Relaxed surfaces of Mo2Si (I4/mcm)

Miller indices refer to the conventional cell with roughly a = 6.0 Å, c = 5.0 Å. A slab's termination, or an adsorbate's site, needn't be the most stable one. Unless it was free, the lattice is the bulk crystal's, which may come from another functional.

A (101) slab (16 Mo and 8 Si atoms), relaxed in r2SCAN:
24
Lattice="4.8625 0 0 -1.2442 4.7006 0 0 0 28.532" pbc="T T F"
Si -0.595 4.106 7.389
Mo 0.458 1.848 7.57
Mo 3.125 0.241 8.104
Mo 3.038 2.578 9.172
Si 0.608 3.332 9.535
Mo 0.581 0.762 9.837
Mo 3.157 0.139 11.086
Si 1.85 2.301 11.431
Mo -0.577 2.98 11.761
Mo 0.685 0.636 12.974
Si 3.114 1.35 13.32
Mo 1.824 3.52 13.668
Mo -0.466 2.92 14.864
Si 4.351 0.389 15.212
Mo 1.918 1.103 15.558
Mo 1.935 3.46 16.771
Si -0.491 4.139 17.101
Mo 4.309 1.601 17.446
Mo 2.022 0.977 18.695
Si 0.751 3.107 18.997
Mo 3.183 3.862 19.36
Mo 4.34 1.499 20.428
Mo 0.901 4.592 20.962
Si 1.954 2.334 21.143

A (211) slab (20 Mo and 10 Si atoms), relaxed in r2SCAN:
30
Lattice="4.8625 0 0 -1.1298 7.6231 0 0 0 25.0873" pbc="T T F"
Si 1.935 5.07 7.262
Mo 0.695 0.736 7.726
Mo 2.971 2.794 8.023
Mo -0.548 5.601 7.955
Si 0.542 3.281 8.135
Mo 1.75 7.398 8.298
Si 4.264 1.461 9.667
Mo 1.876 4.849 9.852
Mo -0.56 6.814 10.131
Mo 1.797 1.876 10.247
Mo 4.228 3.815 10.542
Si 1.866 7.268 10.791
Si 0.627 5.513 11.989
Mo 4.278 1.361 12.18
Mo 1.81 3.315 12.5
Mo 3.052 5.917 12.587
Mo 1.715 0.248 12.907
Si 4.235 3.719 13.098
Si 2.997 1.964 14.296
Mo 0.634 5.417 14.545
Mo 3.066 7.355 14.84
Mo 0.56 2.417 14.957
Mo 2.986 4.383 15.236
Si 1.728 0.148 15.421
Mo 3.113 1.834 16.789
Si -0.542 5.951 16.953
Mo 0.548 3.631 17.132
Mo 1.891 6.438 17.065
Mo 0.434 0.873 17.361
Si 2.927 4.162 17.825

A (112) slab (20 Mo and 10 Si atoms), relaxed in r2SCAN:
30
Lattice="4.8625 0 0 0 8.389 0 0 0 24.4058" pbc="T T F"
Mo 0.537 2.097 7.637
Si 1.947 4.212 7.72
Si 1.947 8.372 7.72
Mo 4.391 4.877 8.153
Mo 4.391 7.706 8.153
Mo 3.134 2.097 8.715
Mo 1.754 6.292 9.243
Mo 0.647 0.75 10.035
Mo 0.647 3.444 10.035
Si 3.026 4.251 10.086
Si 3.026 8.333 10.086
Mo 4.404 6.292 10.736
Mo 3.094 2.097 11.48
Si 4.355 0 12.203
Si 4.355 4.195 12.203
Mo 1.924 4.994 12.203
Mo 1.924 7.589 12.203
Mo 0.753 2.097 12.926
Mo 4.306 6.292 13.67
Si 0.821 4.251 14.32
Si 0.821 8.333 14.32
Mo 3.2 0.75 14.371
Mo 3.2 3.444 14.371
Mo 2.093 6.292 15.163
Mo 0.713 2.097 15.691
Mo 4.319 4.877 16.253
Mo 4.319 7.706 16.253
Si 1.9 4.212 16.686
Si 1.9 8.372 16.686
Mo 3.31 2.097 16.769

A (332) slab (36 Mo and 18 Si atoms), relaxed in r2SCAN:
54
Lattice="8.389 0 0 0 8.4879 0 0 0 24.4344" pbc="T T F"
Si 4.256 3.273 7.275
Si 8.327 3.273 7.275
Mo 5.148 7.378 7.53
Mo 7.435 7.378 7.53
Mo 6.292 1.681 7.573
Mo 6.292 4.713 7.554
Si 0.192 1.067 8.299
Si 4.003 1.067 8.299
Mo 2.097 2.678 8.614
Mo 0.803 5.243 8.645
Mo 3.391 5.243 8.645
Mo 2.097 7.964 8.671
Mo 6.292 5.847 9.724
Mo 6.292 0.365 9.818
Mo 4.97 3.051 9.793
Mo 7.613 3.051 9.793
Si 4.228 7.378 9.812
Si 8.356 7.378 9.812
Mo 2.097 3.757 10.95
Mo 0.764 0.997 10.959
Mo 3.43 0.997 10.959
Si 0.001 5.211 11.02
Si 4.194 5.211 11.02
Mo 2.097 6.653 11.074
Mo 6.292 1.654 12.166
Si 4.196 3.076 12.217
Si 8.387 3.076 12.217
Mo 4.949 7.32 12.217
Mo 7.634 7.32 12.217
Mo 6.292 4.498 12.268
Si 0.001 0.942 13.415
Si 4.194 0.942 13.415
Mo 2.097 7.988 13.36
Mo 2.097 2.396 13.485
Mo 0.764 5.156 13.475
Mo 3.43 5.156 13.475
Mo 4.97 3.101 14.641
Mo 7.613 3.101 14.641
Mo 6.292 5.787 14.616
Si 4.228 7.262 14.622
Si 8.356 7.262 14.622
Mo 6.292 0.306 14.711
Mo 0.803 0.91 15.79
Mo 3.391 0.91 15.79
Mo 2.097 3.475 15.82
Mo 2.097 6.677 15.764
Si 0.192 5.086 16.135
Si 4.003 5.086 16.135
Mo 6.292 1.44 16.881
Mo 6.292 4.472 16.862
Mo 5.148 7.263 16.904
Mo 7.435 7.263 16.904
Si 4.256 2.88 17.159
Si 8.327 2.88 17.159

A (111) slab (56 Mo and 28 Si atoms), relaxed in r2SCAN:
84
Lattice="8.389 0 0 0 12.9296 0 0 0 25.7512" pbc="T T F"
Mo 5.153 11.576 7.507
Mo 7.431 11.576 7.507
Si 0.023 9.202 7.875
Si 4.171 9.202 7.875
Si 4.222 2.704 7.985
Si 8.362 2.704 7.985
Mo 6.292 1.272 8.088
Mo 2.097 7.879 8.258
Mo 2.097 10.766 8.484
Mo 6.292 4.199 8.59
Mo 0.783 0.471 8.95
Mo 3.412 0.471 8.95
Mo 5.019 7.021 9.006
Mo 7.565 7.021 9.006
Mo 6.292 9.597 9.305
Mo 2.097 3.041 9.435
Si 0.181 4.681 9.384
Si 4.013 4.681 9.384
Si 4.229 11.078 9.714
Si 8.355 11.078 9.714
Mo 6.292 12.567 9.937
Mo 2.097 6.154 9.956
Mo 4.967 2.436 10.499
Mo 7.617 2.436 10.499
Mo 0.778 8.828 10.474
Mo 3.416 8.828 10.474
Mo 6.292 5.015 11.027
Mo 2.097 11.553 11.069
Si 0.006 0.087 11.287
Si 4.189 0.087 11.287
Si 4.234 6.486 11.303
Si 8.349 6.486 11.303
Mo 2.097 1.522 11.475
Mo 6.292 7.978 11.476
Mo 0.761 4.216 12.028
Mo 3.434 4.216 12.028
Mo 4.976 10.707 12.08
Mo 7.608 10.707 12.08
Mo 6.292 0.56 12.64
Mo 2.097 7.014 12.63
Si 0.01 1.957 12.891
Si 4.185 1.957 12.891
Si 4.204 8.423 12.86
Si 8.379 8.423 12.86
Mo 6.292 3.366 13.122
Mo 2.097 9.82 13.111
Mo 4.955 6.165 13.723
Mo 7.628 6.165 13.723
Mo 0.781 12.603 13.671
Mo 3.413 12.603 13.671
Mo 2.097 2.402 14.275
Mo 6.292 8.858 14.276
Si 0.04 3.895 14.448
Si 4.155 3.895 14.448
Si 4.2 10.294 14.464
Si 8.383 10.294 14.464
Mo 2.097 5.366 14.725
Mo 6.292 11.757 14.682
Mo 4.973 1.552 15.277
Mo 7.611 1.552 15.277
Mo 0.772 7.944 15.253
Mo 3.422 7.944 15.253
Mo 6.292 4.227 15.795
Mo 2.097 10.743 15.814
Si 0.034 12.232 16.037
Si 4.16 12.232 16.037
Mo 6.292 7.339 16.316
Mo 2.097 0.783 16.446
Si 4.376 5.699 16.367
Si 8.208 5.699 16.367
Mo 0.824 3.36 16.745
Mo 3.37 3.36 16.745
Mo 4.977 9.909 16.801
Mo 7.606 9.909 16.801
Mo 2.097 6.181 17.162
Mo 6.292 12.544 17.267
Mo 6.292 2.501 17.493
Mo 2.097 9.108 17.663
Si 0.027 7.676 17.767
Si 4.167 7.676 17.767
Si 4.218 1.178 17.877
Si 8.366 1.178 17.877
Mo 0.958 11.733 18.244
Mo 3.236 11.733 18.244

A (312) slab (28 Mo and 14 Si atoms), relaxed in r2SCAN:
42
Lattice="4.8625 0 0 0.1144 11.9334 0 0 0 25.021" pbc="T T F"
Si 3.095 9.58 7.127
Mo 0.613 10.207 8.012
Mo 3.18 11.91 7.996
Mo 4.235 7.613 8.439
Si 1.813 8.05 8.489
Si 4.268 2.25 8.622
Mo 1.887 5.514 8.58
Mo 1.791 2.888 9.286
Mo 4.163 4.756 9.291
Mo 0.558 0.133 9.692
Mo 3.11 10.09 9.771
Si 2.987 0.798 10.264
Si 0.655 6.685 10.338
Mo 0.626 9.182 10.685
Mo 3.049 7.229 10.802
Mo 1.822 4.533 11.181
Mo 4.307 2.651 11.27
Si 4.231 5.161 11.778
Si 1.899 11.125 11.785
Mo 1.693 1.691 12.229
Mo 4.331 11.642 12.246
Mo 0.681 7.086 12.792
Mo 3.02 9.068 12.775
Si 3.006 3.616 13.243
Si 0.589 9.585 13.236
Mo 0.552 4.243 13.84
Mo 2.93 6.126 13.751
Mo 4.187 1.547 14.219
Mo 1.862 11.528 14.336
Si 1.719 2.091 14.683
Si 4.25 7.979 14.757
Mo 4.241 10.62 15.25
Mo 1.816 8.643 15.329
Mo 3.074 4.021 15.73
Mo 0.583 5.889 15.735
Mo 0.487 3.262 16.441
Si 2.969 6.527 16.399
Si 0.561 0.726 16.532
Mo 3.002 1.164 16.582
Mo 4.171 8.8 17.025
Mo 1.875 10.503 17.009
Si 4.256 11.13 17.894

A (001) slab (20 Mo and 10 Si atoms), relaxed in r2SCAN with the first 12 atoms held:
30
Lattice="5.9319 0 0 0 5.9319 0 0 0 25.6486" pbc="T T F"
Mo 2.03 0.936 10.98
Mo 4.996 2.03 10.98
Mo 0.936 3.902 10.98
Mo 3.902 4.996 10.98
Si 0 0 12.209
Si 2.966 2.966 12.209
Mo 3.902 0.936 13.439
Mo 0.936 2.03 13.439
Mo 4.996 3.902 13.439
Mo 2.03 4.996 13.439
Si 0 0 14.669
Si 2.966 2.966 14.669
Si 0 0 7.314
Si 2.966 2.966 7.314
Mo 3.925 0.959 8.571
Mo 0.959 2.007 8.571
Mo 4.973 3.925 8.571
Mo 2.007 4.973 8.571
Si 0 0 9.752
Si 2.966 2.966 9.752
Mo 2.032 0.934 15.9
Mo 4.998 2.032 15.9
Mo 0.934 3.9 15.9
Mo 3.9 4.998 15.9
Si 0 0 17.211
Si 2.966 2.966 17.211
Mo 3.785 0.819 18.199
Mo 0.819 2.147 18.199
Mo 5.113 3.785 18.199
Mo 2.147 5.113 18.199

A (321) slab (28 Mo and 14 Si atoms), relaxed in r2SCAN with the first 15 atoms held:
42
Lattice="4.8625 0 0 1.3586 11.408 0 0 0 25.358" pbc="T T F"
Mo 4.195 2.677 10.903
Si 3.111 8.017 11.047
Mo 4.298 5.76 11.107
Si 1.866 6.044 11.827
Mo 5.542 8.302 11.767
Mo 5.645 11.384 11.971
Mo 3.065 10.139 12.463
Si 0.622 4.071 12.607
Mo 1.809 1.813 12.667
Mo 3.053 4.356 13.327
Si 4.24 2.098 13.387
Mo 3.156 7.438 13.531
Mo 5.439 6.193 14.023
Si 2.996 0.125 14.167
Mo 5.542 9.275 14.228
Mo 0.753 0.229 7.567
Si 1.942 4.559 7.887
Mo 4.269 10.768 7.905
Mo 2.959 2.187 8.22
Si 0.531 2.658 8.454
Mo 4.314 4.947 8.731
Mo 4.457 7.859 8.992
Mo 1.774 6.612 9.364
Mo 1.898 9.634 9.407
Si 4.279 0.569 9.576
Mo 1.795 0.843 10.207
Si 4.349 9.996 10.269
Mo 1.868 3.867 10.408
Mo 0.565 0.459 14.913
Si 3.074 9.558 14.877
Mo 0.63 3.503 15.107
Mo 2.961 2.277 15.579
Mo 3.063 5.271 15.762
Si 1.932 7.544 15.933
Mo 4.359 7.963 16.249
Mo 4.476 10.862 16.574
Si 5.419 5.685 16.658
Mo 1.83 9.873 16.957
Mo 0.592 1.131 17.321
Si 4.255 3.556 17.516
Mo 1.822 3.666 17.517
Si 3.011 1.464 18.09

A (103) slab (56 Mo and 28 Si atoms), relaxed in r2SCAN:
84
Lattice="5.9319 0 0 0 18.4632 0 0 0 25.6436" pbc="T T F"
Si 0.086 18.103 7.323
Mo 3.614 4.929 7.845
Mo 0.611 14.101 7.864
Si 3.027 2.475 7.965
Si 0.025 11.652 7.965
Mo 2.041 6.65 8.13
Mo 4.931 15.969 8.118
Mo 2.091 16.888 8.421
Mo 5.149 7.652 8.471
Si 2.962 14.493 8.533
Si 0.022 5.272 8.611
Mo 3.944 0.252 8.776
Mo 0.874 9.419 8.846
Mo 1.02 1.272 9.02
Mo 3.936 10.571 9.133
Mo 5.02 3.076 9.582
Si 3.007 8.321 9.58
Mo 2.028 12.312 9.56
Mo 1.986 4.135 9.702
Mo 4.936 13.377 9.683
Si 0.04 17.517 9.697
Mo 3.928 5.975 10.312
Mo 0.957 15.197 10.296
Si 2.961 1.892 10.434
Si 5.926 11.129 10.446
Mo 0.94 6.98 10.603
Mo 3.896 16.205 10.591
Mo 5.011 8.811 11.105
Mo 2.07 18.028 11.094
Si 0.025 4.736 11.214
Si 2.976 13.968 11.21
Mo 5.001 0.644 11.368
Mo 2.019 9.87 11.374
Mo 0.945 2.448 11.888
Mo 3.886 11.68 11.854
Si 2.972 7.601 12.034
Mo 3.905 3.521 12.145
Si 0.001 16.824 12.051
Mo 0.94 12.738 12.155
Mo 2.05 5.307 12.687
Mo 5.011 14.539 12.69
Si 2.985 1.22 12.822
Si 5.924 10.452 12.822
Mo 5.011 6.365 12.954
Mo 2.05 15.596 12.956
Mo 0.94 8.166 13.488
Mo 3.905 17.382 13.499
Si 0.001 4.08 13.593
Si 2.972 13.303 13.61
Mo 3.886 9.223 13.79
Mo 0.945 18.456 13.756
Mo 5.001 1.797 14.276
Mo 2.019 11.034 14.269
Si 2.976 6.936 14.434
Si 0.025 16.168 14.43
Mo 2.07 2.876 14.549
Mo 5.011 12.093 14.539
Mo 0.94 13.923 15.04
Mo 3.896 4.699 15.053
Si 2.961 0.549 15.21
Si 5.926 9.775 15.198
Mo 0.957 5.707 15.347
Mo 3.928 14.928 15.331
Si 0.04 3.387 15.947
Mo 1.986 16.769 15.942
Mo 4.936 7.527 15.961
Mo 2.028 8.592 16.083
Si 3.007 12.582 16.064
Mo 5.02 17.828 16.061
Mo 3.936 10.333 16.511
Mo 1.02 1.168 16.623
Mo 0.874 11.484 16.798
Mo 3.944 2.188 16.868
Si 0.022 15.632 17.032
Si 2.962 6.411 17.11
Mo 2.091 4.015 17.222
Mo 5.149 13.252 17.173
Mo 4.931 4.935 17.526
Mo 2.041 14.254 17.514
Si 0.025 9.252 17.679
Si 3.027 18.429 17.679
Mo 0.611 6.803 17.78
Mo 3.614 15.975 17.799
Si 0.086 2.801 18.321
